Relaxed structures from a DFT study of Ti(CH3)2Cp2 adsorbed on Si-terminated C54-TiSi2(111) precovered with 8.8 Si per nm²

They can include metastable forms and reference structures, such as a clean host or a free molecule. Learned potentials proposed many of the starting structures, and made any amorphous part.

A slab (Si80Ti32), relaxed in rev-vdW-DF2 with the first 40 atoms held:
112
Lattice="13.9682 0 0 -5.9337 13.0041 0 0 0 22.5" pbc="T T F"
Si 10.981 0.555 6
Si 1.509 2.181 6
Si 6.006 3.806 6
Si 10.502 5.432 6
Si 1.03 7.057 6
Si 5.526 8.683 6
Si -3.946 10.308 6
Si 0.551 11.934 6
Si 8.08 1.548 6.934
Si -1.392 3.174 6.934
Si 3.104 4.799 6.934
Si 7.601 6.425 6.934
Si -1.871 8.05 6.934
Si 2.625 9.676 6.934
Si 7.122 11.301 6.934
Si -2.35 12.927 6.934
Ti 13.449 0.798 7.256
Ti 3.977 2.423 7.256
Ti 8.473 4.049 7.256
Ti -0.999 5.674 7.256
Ti 3.498 7.3 7.256
Ti 7.994 8.925 7.256
Ti -1.478 10.551 7.256
Ti 3.019 12.176 7.256
Ti 6.051 0.165 8.19
Ti 10.548 1.791 8.19
Ti 1.076 3.416 8.19
Ti 5.572 5.042 8.19
Ti 10.068 6.667 8.19
Ti 0.597 8.293 8.19
Ti 5.093 9.918 8.19
Ti -4.379 11.544 8.19
Si 1.948 1.04 8.512
Si 6.445 2.666 8.512
Si 10.941 4.291 8.512
Si 1.469 5.917 8.512
Si 5.965 7.542 8.512
Si -3.506 9.168 8.512
Si 0.99 10.793 8.512
Si 5.486 12.419 8.512
Si 8.502 0.427 9.448
Si 12.993 2.058 9.446
Si -1.469 6.957 9.43
Si 3.079 8.561 9.431
Si 7.581 10.189 9.434
Si -1.916 11.825 9.428
Si 3.529 3.703 9.465
Si 8.009 5.328 9.459
Si 4.32 1.288 9.692
Si 8.805 2.914 9.703
Si -0.656 4.55 9.692
Si 3.859 6.173 9.738
Si 8.339 7.791 9.712
Si -1.152 9.453 9.671
Si 3.358 11.029 9.682
Si 7.857 12.665 9.686
Si 5.934 3.909 10.619
Si 10.436 5.544 10.569
Si 1.004 7.133 10.594
Si 5.485 8.782 10.576
Si -4.058 10.424 10.61
Si 10.927 0.639 10.66
Si 1.463 2.289 10.671
Si 0.499 11.978 10.685
Ti 1.401 9.612 11.028
Ti 5.877 11.278 10.96
Ti -3.624 12.914 10.976
Ti 6.79 1.487 11.109
Ti 11.282 3.147 11.088
Ti 1.821 4.784 11.111
Ti -3.181 8.043 11.1
Ti 6.319 6.42 11.154
Ti 13.381 0.823 11.888
Ti 3.896 2.449 11.918
Ti 8.44 4.092 11.949
Ti -1.078 5.729 11.9
Ti 3.387 7.411 11.944
Si -0.732 8.242 11.93
Ti 7.923 9.015 11.898
Ti 2.961 12.194 11.893
Ti -1.561 10.582 11.955
Si 4.72 0.058 12.104
Si 9.212 1.695 12.11
Si -0.24 3.356 12.095
Si 4.279 4.98 12.177
Si 8.743 6.603 12.165
Si 4.042 9.925 12.201
Si 8.421 11.539 12.377
Si 6.203 3.212 13.007
Si 10.683 4.962 12.963
Si 5.715 8.269 13.046
Si 1.803 1.171 13.143
Si 1.11 7.061 13.135
Si -3.812 9.879 13.059
Si 5.38 12.521 13.141
Si 0.705 10.894 13.174
Si 7.245 0.162 13.54
Si 11.894 1.968 13.481
Si 2.532 3.711 13.503
Si 6.535 10.498 13.619
Si 7.036 5.361 13.713
Si -2.382 7.207 13.651
Si 2.364 9.296 13.701
Si -3.003 12.075 13.656
Si 0.49 4.729 13.958
Si 5.295 1.331 14.124
Si 4.93 6.313 14.101
Si 9.38 7.911 14.099
Si 9.841 2.919 14.153
Si -0.479 8.767 14.267
Si 9.503 0.416 14.466
Si 0.11 2.207 14.507

A slab (Si80Ti32), relaxed in rev-vdW-DF2 with the first 40 atoms held:
112
Lattice="13.9682 0 0 -5.9337 13.0041 0 0 0 22.5" pbc="T T F"
Si 10.981 0.555 6
Si 1.509 2.181 6
Si 6.006 3.806 6
Si 10.502 5.432 6
Si 1.03 7.057 6
Si 5.526 8.683 6
Si -3.946 10.308 6
Si 0.551 11.934 6
Si 8.08 1.548 6.934
Si -1.392 3.174 6.934
Si 3.104 4.799 6.934
Si 7.601 6.425 6.934
Si -1.871 8.05 6.934
Si 2.625 9.676 6.934
Si 7.122 11.301 6.934
Si -2.35 12.927 6.934
Ti 13.449 0.798 7.256
Ti 3.977 2.423 7.256
Ti 8.473 4.049 7.256
Ti -0.999 5.674 7.256
Ti 3.498 7.3 7.256
Ti 7.994 8.925 7.256
Ti -1.478 10.551 7.256
Ti 3.019 12.176 7.256
Ti 6.051 0.165 8.19
Ti 10.548 1.791 8.19
Ti 1.076 3.416 8.19
Ti 5.572 5.042 8.19
Ti 10.068 6.667 8.19
Ti 0.597 8.293 8.19
Ti 5.093 9.918 8.19
Ti -4.379 11.544 8.19
Si 1.948 1.04 8.512
Si 6.445 2.666 8.512
Si 10.941 4.291 8.512
Si 1.469 5.917 8.512
Si 5.965 7.542 8.512
Si -3.506 9.168 8.512
Si 0.99 10.793 8.512
Si 5.486 12.419 8.512
Si 8.529 0.422 9.437
Si 12.998 2.069 9.423
Si 3.538 3.676 9.422
Si 8.029 5.284 9.431
Si -1.425 6.955 9.411
Si 3.06 8.538 9.421
Si -1.94 11.807 9.43
Si 7.535 10.19 9.458
Si 4.315 1.289 9.724
Si 8.837 2.913 9.748
Si -0.639 4.556 9.686
Si 3.85 6.16 9.714
Si 8.331 7.779 9.697
Si -1.129 9.446 9.719
Si 3.393 11.015 9.717
Si 7.855 12.661 9.697
Si 10.898 0.641 10.62
Si 10.493 5.502 10.598
Si 1.422 2.27 10.655
Si 5.895 3.874 10.717
Si 0.947 7.141 10.666
Si 5.458 8.744 10.73
Si -4.058 10.38 10.698
Si 0.479 11.988 10.667
Ti 6.84 1.49 10.996
Ti 1.872 4.754 10.993
Ti 6.34 6.359 10.977
Ti -3.091 7.998 11.006
Ti 1.375 9.646 10.952
Ti -3.651 12.878 10.969
Ti 11.341 3.158 11.062
Ti 5.863 11.254 11.155
Ti 13.334 0.89 11.866
Ti -1.073 5.774 11.877
Ti 3.345 7.353 11.939
Ti 7.923 8.924 11.925
Ti 2.921 12.209 11.899
Ti 3.83 2.49 11.974
Ti 8.292 4.074 12
Ti -1.689 10.634 11.976
Si 4.889 0.16 12.149
Si 8.931 6.592 12.086
Si -0.171 3.438 12.157
Si 4.35 5.034 12.249
Si -0.58 8.333 12.202
Si 3.717 9.815 12.163
Si 8.333 11.544 12.21
Si 9.251 1.686 12.298
Si 1.665 1.163 13.104
Si 10.654 4.708 13.096
Si 5.24 12.959 13.056
Si 6.226 2.509 13.232
Si 1.4 5.976 13.185
Si 5.585 7.701 13.179
Si -3.63 9.071 13.216
Si 0.686 10.924 13.154
Si 7.301 0.367 13.521
Si 11.736 2.252 13.509
Si 7.224 6.107 13.531
Si 1.652 8.699 13.508
Si 2.101 3.678 13.575
Si -2.611 6.941 13.617
Si -2.722 12.535 13.588
Si 6.382 9.944 13.653
Si 4.363 11.062 14.132
Si 9.383 3.056 14.344
Si 4.521 3.851 14.345
Si 8.684 10.464 14.275
Si 0.093 2.385 14.39
Si -0.276 7.161 14.361
Si 7.18 4.104 14.779
Si -2.722 10.535 14.901

A slab (Si80Ti32), relaxed in rev-vdW-DF2 with the first 40 atoms held:
112
Lattice="13.9682 0 0 -5.9337 13.0041 0 0 0 22.5" pbc="T T F"
Si 10.981 0.555 6
Si 1.509 2.181 6
Si 6.006 3.806 6
Si 10.502 5.432 6
Si 1.03 7.057 6
Si 5.526 8.683 6
Si -3.946 10.308 6
Si 0.551 11.934 6
Si 8.08 1.548 6.934
Si -1.392 3.174 6.934
Si 3.104 4.799 6.934
Si 7.601 6.425 6.934
Si -1.871 8.05 6.934
Si 2.625 9.676 6.934
Si 7.122 11.301 6.934
Si -2.35 12.927 6.934
Ti 13.449 0.798 7.256
Ti 3.977 2.423 7.256
Ti 8.473 4.049 7.256
Ti -0.999 5.674 7.256
Ti 3.498 7.3 7.256
Ti 7.994 8.925 7.256
Ti -1.478 10.551 7.256
Ti 3.019 12.176 7.256
Ti 6.051 0.165 8.19
Ti 10.548 1.791 8.19
Ti 1.076 3.416 8.19
Ti 5.572 5.042 8.19
Ti 10.068 6.667 8.19
Ti 0.597 8.293 8.19
Ti 5.093 9.918 8.19
Ti -4.379 11.544 8.19
Si 1.948 1.04 8.512
Si 6.445 2.666 8.512
Si 10.941 4.291 8.512
Si 1.469 5.917 8.512
Si 5.965 7.542 8.512
Si -3.506 9.168 8.512
Si 0.99 10.793 8.512
Si 5.486 12.419 8.512
Si 8.518 0.415 9.439
Si 12.996 2.065 9.439
Si 3.537 3.679 9.418
Si 8.037 5.285 9.433
Si -1.433 6.942 9.418
Si 3.06 8.547 9.423
Si -1.935 11.808 9.415
Si 7.527 10.183 9.452
Si 4.319 1.299 9.708
Si 8.833 2.91 9.743
Si -0.639 4.551 9.693
Si 3.85 6.16 9.71
Si 8.332 7.773 9.695
Si -1.14 9.432 9.688
Si 3.38 11.029 9.727
Si 7.86 12.661 9.704
Si 10.898 0.654 10.62
Si 10.467 5.506 10.603
Si 1.431 2.255 10.668
Si 5.904 3.89 10.719
Si 0.946 7.132 10.671
Si 5.461 8.746 10.722
Si -4.054 10.373 10.663
Si 0.445 12.013 10.677
Ti 1.349 9.641 10.947
Ti 6.828 1.501 10.977
Ti 1.873 4.75 10.987
Ti 6.359 6.37 10.983
Ti -3.107 8.006 11.005
Ti -3.627 12.863 10.982
Ti 11.334 3.161 11.082
Ti 5.848 11.259 11.142
Ti 13.376 0.873 11.89
Ti 3.83 2.508 11.949
Ti -1.078 5.764 11.893
Ti 3.338 7.359 11.931
Ti 7.937 8.937 11.915
Ti -1.639 10.625 11.909
Ti 2.873 12.225 11.945
Ti 8.306 4.096 11.987
Si 3.714 9.827 12.138
Si 4.784 0.148 12.177
Si -0.154 3.417 12.155
Si 4.353 5.061 12.236
Si 8.968 6.622 12.162
Si -0.593 8.306 12.194
Si 8.311 11.503 12.199
Si 9.245 1.704 12.269
Si 5.227 12.977 13.037
Si 10.658 4.771 13.103
Si 1.841 1.049 13.199
Si 6.249 2.599 13.178
Si 1.393 5.954 13.183
Si 5.577 7.691 13.17
Si -3.62 9.179 13.225
Si 0.802 10.803 13.156
Si 7.109 0.381 13.509
Si 11.779 2.245 13.534
Si 7.209 6.104 13.537
Si 1.696 8.599 13.537
Si 2.116 3.668 13.584
Si -2.607 7.026 13.605
Si 6.349 9.968 13.564
Si -3.282 11.809 13.559
Si 4.354 11.079 14.114
Si 0.165 2.301 14.346
Si 9.452 3.07 14.312
Si 4.526 3.866 14.318
Si -0.863 12.026 14.346
Si -0.269 7.157 14.375
Si 8.67 10.395 14.381
Si 7.209 4.094 14.8

A slab (C12H16Si80Ti33), relaxed in rev-vdW-DF2 with the first 40 atoms held:
141
Lattice="13.9682 0 0 -5.9337 13.0041 0 0 0 27.5" pbc="T T F"
Si 10.981 0.555 6
Si 1.509 2.181 6
Si 6.006 3.806 6
Si 10.502 5.432 6
Si 1.03 7.057 6
Si 5.526 8.683 6
Si -3.946 10.308 6
Si 0.551 11.934 6
Si 8.08 1.548 6.934
Si -1.392 3.174 6.934
Si 3.104 4.799 6.934
Si 7.601 6.425 6.934
Si -1.871 8.05 6.934
Si 2.625 9.676 6.934
Si 7.122 11.301 6.934
Si -2.35 12.927 6.934
Ti 13.449 0.798 7.256
Ti 3.977 2.423 7.256
Ti 8.473 4.049 7.256
Ti -0.999 5.674 7.256
Ti 3.498 7.3 7.256
Ti 7.994 8.925 7.256
Ti -1.478 10.551 7.256
Ti 3.019 12.176 7.256
Ti 6.051 0.165 8.19
Ti 10.548 1.791 8.19
Ti 1.076 3.416 8.19
Ti 5.572 5.042 8.19
Ti 10.068 6.667 8.19
Ti 0.597 8.293 8.19
Ti 5.093 9.918 8.19
Ti -4.379 11.544 8.19
Si 1.948 1.04 8.512
Si 6.445 2.666 8.512
Si 10.941 4.291 8.512
Si 1.469 5.917 8.512
Si 5.965 7.542 8.512
Si -3.506 9.168 8.512
Si 0.99 10.793 8.512
Si 5.486 12.419 8.512
Si 8.521 0.411 9.441
Si 12.989 2.071 9.45
Si 3.533 3.677 9.419
Si 8.039 5.281 9.428
Si -1.442 6.939 9.421
Si 3.059 8.547 9.422
Si -1.931 11.807 9.414
Si 7.528 10.178 9.45
Si 4.319 1.299 9.707
Si 8.835 2.907 9.736
Si -0.651 4.547 9.702
Si 3.849 6.163 9.705
Si 8.341 7.77 9.693
Si -1.143 9.428 9.688
Si 3.385 11.025 9.728
Si 7.856 12.654 9.7
Si 10.911 0.658 10.627
Si 10.412 5.526 10.62
Si 1.424 2.259 10.675
Si 5.905 3.871 10.692
Si 0.936 7.135 10.671
Si 5.468 8.736 10.733
Si -4.045 10.378 10.658
Si 0.449 12.013 10.684
Ti 1.356 9.64 10.95
Ti 6.833 1.498 10.99
Ti 1.861 4.754 10.976
Ti 6.373 6.36 10.983
Ti -3.12 8.007 11
Ti -3.624 12.869 10.975
Ti 11.323 3.174 11.128
Ti 5.857 11.252 11.139
Ti 13.394 0.87 11.885
Ti 3.849 2.517 11.943
Ti -1.104 5.776 11.897
Ti 3.336 7.366 11.925
Ti 7.945 8.943 11.893
Ti -1.639 10.629 11.905
Ti 8.311 4.065 11.988
Ti 2.888 12.207 11.955
Si 3.729 9.815 12.148
Si 4.776 0.148 12.185
Si 9.247 1.673 12.234
Si -0.161 3.435 12.188
Si 4.352 5.064 12.2
Si 8.819 6.596 12.224
Si -0.592 8.317 12.2
Si 8.326 11.507 12.192
Si 5.26 12.943 13.032
Si 10.592 4.953 13.095
Si 1.885 1.066 13.197
Si 6.268 2.563 13.22
Si 1.384 5.965 13.169
Si 5.618 7.675 13.19
Si -3.644 9.198 13.203
Si 0.796 10.791 13.156
Si 7.113 0.336 13.513
Si 6.663 5.592 13.454
Si 1.702 8.595 13.543
Si 11.888 2.176 13.569
Si 2.15 3.701 13.564
Si -2.564 7.118 13.623
Si 6.384 9.953 13.586
Si -3.28 11.813 13.553
Si 4.379 11.059 14.127
Si 9.708 3.048 14.213
Si 4.57 3.919 14.33
Si 0.233 2.301 14.386
Si -0.247 7.173 14.403
Si 8.679 10.419 14.379
Si -0.866 12.008 14.355
Si 7.359 3.885 14.908
H 8.809 6.905 15.416
C 8.494 7.554 16.231
H 10.354 5.345 16.345
H 6.311 7.107 16.41
C 7.177 7.675 16.739
H -3.579 8.616 16.788
C 9.326 8.459 16.952
C 10.262 5.365 17.429
H 8.793 3.732 17.84
H 6.557 4.994 17.751
C 7.197 8.636 17.776
C 8.521 9.121 17.909
H -2.316 7.023 18.014
C 9.456 4.507 18.215
C 10.943 6.254 18.307
H 6.352 8.915 18.4
Ti 8.614 6.757 18.459
C 6.793 5.596 18.646
H 8.863 9.856 18.633
H 5.948 6.278 18.826
H 6.885 4.907 19.5
C 9.636 4.864 19.573
C 10.558 5.936 19.631
H 9.117 4.425 20.421
C 8.418 7.652 20.422
H 10.895 6.44 20.532
H 7.47 8.209 20.47
H 9.232 8.349 20.678
H 8.402 6.856 21.181

A slab (C12H16Si80Ti33, net moment 0.5 μB), relaxed in rev-vdW-DF2 with the first 40 atoms held:
141
Lattice="13.9682 0 0 -5.9337 13.0041 0 0 0 27.5" pbc="T T F"
Si 10.981 0.555 6
Si 1.509 2.181 6
Si 6.006 3.806 6
Si 10.502 5.432 6
Si 1.03 7.057 6
Si 5.526 8.683 6
Si -3.946 10.308 6
Si 0.551 11.934 6
Si 8.08 1.548 6.934
Si -1.392 3.174 6.934
Si 3.104 4.799 6.934
Si 7.601 6.425 6.934
Si -1.871 8.05 6.934
Si 2.625 9.676 6.934
Si 7.122 11.301 6.934
Si -2.35 12.927 6.934
Ti 13.449 0.798 7.256
Ti 3.977 2.423 7.256
Ti 8.473 4.049 7.256
Ti -0.999 5.674 7.256
Ti 3.498 7.3 7.256
Ti 7.994 8.925 7.256
Ti -1.478 10.551 7.256
Ti 3.019 12.176 7.256
Ti 6.051 0.165 8.19
Ti 10.548 1.791 8.19
Ti 1.076 3.416 8.19
Ti 5.572 5.042 8.19
Ti 10.068 6.667 8.19
Ti 0.597 8.293 8.19
Ti 5.093 9.918 8.19
Ti -4.379 11.544 8.19
Si 1.948 1.04 8.512
Si 6.445 2.666 8.512
Si 10.941 4.291 8.512
Si 1.469 5.917 8.512
Si 5.965 7.542 8.512
Si -3.506 9.168 8.512
Si 0.99 10.793 8.512
Si 5.486 12.419 8.512
Si 8.514 0.423 9.434
Si 12.991 2.065 9.442
Si 3.537 3.678 9.419
Si 8.032 5.287 9.431
Si -1.438 6.941 9.42
Si 3.057 8.548 9.425
Si 7.544 10.177 9.428
Si -1.933 11.807 9.417
Si 4.319 1.3 9.707
Si 8.834 2.91 9.747
Si -0.64 4.55 9.696
Si 3.85 6.156 9.707
Si 8.336 7.783 9.713
Si -1.138 9.432 9.688
Si 3.373 11.035 9.723
Si 7.862 12.666 9.693
Si 10.897 0.644 10.645
Si 10.452 5.508 10.606
Si 1.431 2.255 10.671
Si 5.9 3.89 10.722
Si 0.943 7.128 10.667
Si 5.456 8.735 10.687
Si -4.044 10.376 10.66
Si 0.455 12.012 10.682
Ti 1.353 9.636 10.948
Ti 6.82 1.5 10.979
Ti 1.868 4.746 10.986
Ti 6.359 6.367 10.98
Ti -3.109 8.01 11.013
Ti -3.619 12.867 10.985
Ti 11.329 3.153 11.092
Ti 5.875 11.247 11.053
Ti 13.38 0.863 11.891
Ti 3.833 2.509 11.95
Ti -1.081 5.764 11.895
Ti 3.336 7.363 11.92
Ti 7.894 8.965 11.945
Ti -1.642 10.625 11.909
Ti 8.302 4.1 11.985
Ti 2.893 12.21 11.981
Si 4.787 0.148 12.178
Si 9.233 1.699 12.236
Si -0.163 3.413 12.162
Si 4.349 5.067 12.247
Si 8.957 6.638 12.175
Si -0.607 8.306 12.18
Si 3.74 9.834 12.186
Si 8.328 11.511 12.174
Si 10.668 4.796 13.095
Si 5.587 7.708 13.125
Si 0.809 10.81 13.145
Si 5.297 12.766 13.055
Si 1.843 1.047 13.208
Si 6.249 2.603 13.181
Si 1.405 5.944 13.183
Si -3.65 9.193 13.227
Si 7.135 0.393 13.526
Si 11.733 2.104 13.515
Si 7.191 6.097 13.545
Si 1.67 8.591 13.496
Si 6.192 10.082 13.505
Si 2.12 3.658 13.585
Si -2.62 7.044 13.607
Si -3.29 11.802 13.572
Si 4.16 11.077 14.22
Si 0.142 2.282 14.332
Si 9.512 3.053 14.27
Si 4.526 3.87 14.328
Si -0.859 12.023 14.341
Si -0.272 7.142 14.362
Si 8.616 10.425 14.368
Si 7.231 4.079 14.809
H 3.874 7.81 15.329
H 2.826 10.065 15.986
C 3.506 10.948 16.011
H 0.32 9.678 16.295
H 2.921 11.84 16.273
C 3.908 7.599 16.398
H 2.122 6.297 16.673
H 4.344 10.823 16.71
C 2.982 6.801 17.108
H 5.731 8.706 17.081
C 4.887 8.061 17.318
C 0.584 9.535 17.342
H 0.247 7.353 17.63
C 0.551 8.309 18.046
Ti 2.811 9.001 17.975
H 1.17 11.593 18.007
C 1.023 10.542 18.247
C 3.388 6.768 18.473
C 4.572 7.538 18.598
H 5.091 10.328 18.887
C 4.041 10.311 19.22
H 3.651 11.341 19.202
H 2.89 6.228 19.274
C 0.981 8.554 19.382
H 5.126 7.716 19.515
C 1.252 9.94 19.506
H 1.057 7.816 20.176
H 4.041 9.978 20.271
H 1.598 10.445 20.402

A slab (C12H16Si80Ti33), relaxed in rev-vdW-DF2 with the first 40 atoms held:
141
Lattice="13.9682 0 0 -5.9337 13.0041 0 0 0 27.5" pbc="T T F"
Si 10.981 0.555 6
Si 1.509 2.181 6
Si 6.006 3.806 6
Si 10.502 5.432 6
Si 1.03 7.057 6
Si 5.526 8.683 6
Si -3.946 10.308 6
Si 0.551 11.934 6
Si 8.08 1.548 6.934
Si -1.392 3.174 6.934
Si 3.104 4.799 6.934
Si 7.601 6.425 6.934
Si -1.871 8.05 6.934
Si 2.625 9.676 6.934
Si 7.122 11.301 6.934
Si -2.35 12.927 6.934
Ti 13.449 0.798 7.256
Ti 3.977 2.423 7.256
Ti 8.473 4.049 7.256
Ti -0.999 5.674 7.256
Ti 3.498 7.3 7.256
Ti 7.994 8.925 7.256
Ti -1.478 10.551 7.256
Ti 3.019 12.176 7.256
Ti 6.051 0.165 8.19
Ti 10.548 1.791 8.19
Ti 1.076 3.416 8.19
Ti 5.572 5.042 8.19
Ti 10.068 6.667 8.19
Ti 0.597 8.293 8.19
Ti 5.093 9.918 8.19
Ti -4.379 11.544 8.19
Si 1.948 1.04 8.512
Si 6.445 2.666 8.512
Si 10.941 4.291 8.512
Si 1.469 5.917 8.512
Si 5.965 7.542 8.512
Si -3.506 9.168 8.512
Si 0.99 10.793 8.512
Si 5.486 12.419 8.512
Si 8.518 0.417 9.439
Si 12.997 2.065 9.44
Si 3.538 3.678 9.419
Si 8.037 5.285 9.433
Si -1.435 6.943 9.415
Si 3.062 8.547 9.422
Si -1.935 11.807 9.415
Si 7.525 10.183 9.453
Si 4.32 1.298 9.71
Si 8.833 2.91 9.743
Si -0.639 4.552 9.693
Si 3.849 6.159 9.708
Si 8.332 7.773 9.695
Si -1.142 9.431 9.686
Si 3.38 11.029 9.727
Si 7.86 12.659 9.705
Si 10.899 0.655 10.615
Si 10.467 5.505 10.603
Si 1.434 2.254 10.668
Si 5.904 3.89 10.722
Si 0.947 7.131 10.671
Si 5.455 8.749 10.718
Si -4.054 10.373 10.665
Si 0.445 12.015 10.677
Ti 1.345 9.642 10.936
Ti 6.83 1.502 10.981
Ti 1.872 4.749 10.985
Ti 6.357 6.37 10.98
Ti -3.108 8.006 11.003
Ti -3.626 12.862 10.983
Ti 11.336 3.162 11.082
Ti 5.847 11.26 11.148
Ti 13.378 0.872 11.89
Ti -1.076 5.763 11.893
Ti 3.336 7.359 11.923
Ti 7.938 8.934 11.915
Ti -1.636 10.625 11.908
Ti 2.872 12.225 11.944
Ti 3.832 2.508 11.951
Ti 8.31 4.096 11.988
Si 4.786 0.148 12.181
Si -0.151 3.416 12.155
Si 4.352 5.062 12.243
Si 8.97 6.622 12.162
Si -0.605 8.302 12.184
Si 3.705 9.822 12.156
Si 8.311 11.503 12.205
Si 9.246 1.705 12.271
Si 5.226 12.993 13.031
Si 10.663 4.773 13.104
Si 1.843 1.048 13.2
Si 6.258 2.602 13.184
Si 1.4 5.949 13.189
Si 5.585 7.692 13.151
Si -3.616 9.182 13.224
Si 0.812 10.795 13.164
Si 7.108 0.379 13.511
Si 11.789 2.256 13.536
Si 7.21 6.1 13.536
Si 1.661 8.575 13.524
Si 2.116 3.666 13.578
Si -2.606 7.029 13.609
Si 6.36 9.969 13.566
Si -3.276 11.808 13.56
Si 4.374 11.097 14.11
Si 9.456 3.071 14.313
Si 4.527 3.857 14.323
Si -0.857 12.017 14.349
Si 0.171 2.301 14.352
Si -0.266 7.154 14.383
Si 8.677 10.394 14.389
Si 7.223 4.097 14.806
H 3.987 8.449 15.417
H 3.29 5.943 16.129
C 3.213 8.185 16.133
H 6.069 7.73 16.203
C 2.86 6.86 16.526
H 2.442 10.174 16.809
C 2.408 9.09 16.876
H 5.27 5.4 17.308
C 5.973 7.529 17.268
C 1.846 6.957 17.505
C 1.569 8.331 17.719
C 5.549 6.3 17.849
H 1.376 6.124 18.021
H 6.587 9.462 18.202
C 6.261 8.432 18.317
H 4.344 10.699 18.338
Ti 3.899 7.934 18.386
H 0.866 8.731 18.444
C 3.941 9.989 19.079
C 5.587 6.451 19.256
H 2.916 10.303 19.328
C 6.018 7.766 19.544
H 5.312 5.696 19.986
H 4.564 10.056 19.984
H 2.818 6.081 20.177
C 2.986 7.17 20.192
H 2.011 7.658 20.339
H 6.101 8.206 20.534
H 3.633 7.4 21.052

A slab (C12H16Si80Ti33, net moment 0.4 μB), relaxed in rev-vdW-DF2 with the first 40 atoms held:
141
Lattice="13.9682 0 0 -5.9337 13.0041 0 0 0 27.5" pbc="T T F"
Si 10.981 0.555 6
Si 1.509 2.181 6
Si 6.006 3.806 6
Si 10.502 5.432 6
Si 1.03 7.057 6
Si 5.526 8.683 6
Si -3.946 10.308 6
Si 0.551 11.934 6
Si 8.08 1.548 6.934
Si -1.392 3.174 6.934
Si 3.104 4.799 6.934
Si 7.601 6.425 6.934
Si -1.871 8.05 6.934
Si 2.625 9.676 6.934
Si 7.122 11.301 6.934
Si -2.35 12.927 6.934
Ti 13.449 0.798 7.256
Ti 3.977 2.423 7.256
Ti 8.473 4.049 7.256
Ti -0.999 5.674 7.256
Ti 3.498 7.3 7.256
Ti 7.994 8.925 7.256
Ti -1.478 10.551 7.256
Ti 3.019 12.176 7.256
Ti 6.051 0.165 8.19
Ti 10.548 1.791 8.19
Ti 1.076 3.416 8.19
Ti 5.572 5.042 8.19
Ti 10.068 6.667 8.19
Ti 0.597 8.293 8.19
Ti 5.093 9.918 8.19
Ti -4.379 11.544 8.19
Si 1.948 1.04 8.512
Si 6.445 2.666 8.512
Si 10.941 4.291 8.512
Si 1.469 5.917 8.512
Si 5.965 7.542 8.512
Si -3.506 9.168 8.512
Si 0.99 10.793 8.512
Si 5.486 12.419 8.512
Si 8.515 0.424 9.433
Si 12.989 2.066 9.444
Si 3.536 3.679 9.419
Si 8.032 5.288 9.431
Si -1.436 6.941 9.42
Si 3.057 8.547 9.424
Si 7.543 10.176 9.428
Si -1.933 11.807 9.416
Si 4.317 1.302 9.703
Si 8.834 2.911 9.745
Si -0.64 4.549 9.699
Si 3.853 6.157 9.711
Si 8.336 7.782 9.712
Si -1.138 9.432 9.688
Si 3.374 11.035 9.72
Si 7.86 12.665 9.692
Si 10.896 0.646 10.646
Si 10.453 5.51 10.602
Si 1.428 2.256 10.672
Si 5.899 3.891 10.72
Si 0.944 7.129 10.669
Si 5.462 8.731 10.7
Si -4.043 10.375 10.659
Si 0.456 12.011 10.679
Ti 1.353 9.637 10.946
Ti 6.817 1.5 10.974
Ti 1.868 4.747 10.989
Ti 6.362 6.366 10.987
Ti -3.106 8.012 11.013
Ti -3.623 12.867 10.98
Ti 11.326 3.155 11.101
Ti 5.873 11.246 11.052
Ti 13.38 0.861 11.89
Ti 3.834 2.51 11.948
Ti -1.081 5.767 11.895
Ti 3.335 7.359 11.928
Ti 7.897 8.961 11.942
Ti -1.643 10.625 11.908
Ti 8.304 4.102 11.978
Ti 2.895 12.208 11.982
Si 4.78 0.149 12.164
Si 9.228 1.697 12.233
Si -0.165 3.416 12.167
Si 8.96 6.639 12.182
Si -0.598 8.309 12.19
Si 3.74 9.829 12.164
Si 8.326 11.508 12.17
Si 4.353 5.066 12.252
Si 10.669 4.832 13.089
Si 0.808 10.805 13.142
Si 5.295 12.762 13.059
Si 1.847 1.05 13.203
Si 6.254 2.606 13.18
Si 1.397 5.946 13.186
Si 5.57 7.694 13.166
Si -3.653 9.193 13.225
Si 7.117 0.387 13.489
Si 11.746 2.093 13.524
Si 7.187 6.086 13.544
Si 1.686 8.594 13.509
Si 6.209 10.069 13.505
Si 2.123 3.661 13.583
Si -2.598 7.064 13.614
Si -3.302 11.803 13.56
Si 9.547 3.072 14.245
Si 4.167 11.041 14.199
Si 0.149 2.28 14.334
Si 4.527 3.86 14.33
Si -0.87 12.024 14.323
Si -0.256 7.162 14.383
Si 8.617 10.426 14.369
Si 7.254 4.067 14.805
H 8.771 0.641 15.938
C 3.561 10.799 16.003
H 2.507 11.155 15.999
H 3.6 9.729 16.243
H 0.384 9.943 16.264
H 4.218 11.372 16.674
H 6.255 0.681 16.854
C 8.481 0.647 16.989
C 0.545 10.062 17.335
C 7.151 0.667 17.472
H 2.144 8.553 17.772
H -0.883 11.685 17.865
C 9.358 0.622 18.103
H 10.444 0.598 18.06
C 1.467 9.326 18.131
C -0.122 10.976 18.18
Ti 2.159 11.607 18.172
C 7.207 0.673 18.893
H 4.836 11.503 18.982
H 4.125 9.869 19.077
C 8.57 0.641 19.283
C 3.933 10.938 19.26
C 1.357 9.776 19.468
C 0.388 10.81 19.5
H 6.353 0.703 19.562
H 8.947 0.621 20.302
H 1.932 9.412 20.313
H 3.795 11.068 20.347
H 0.072 11.357 20.384
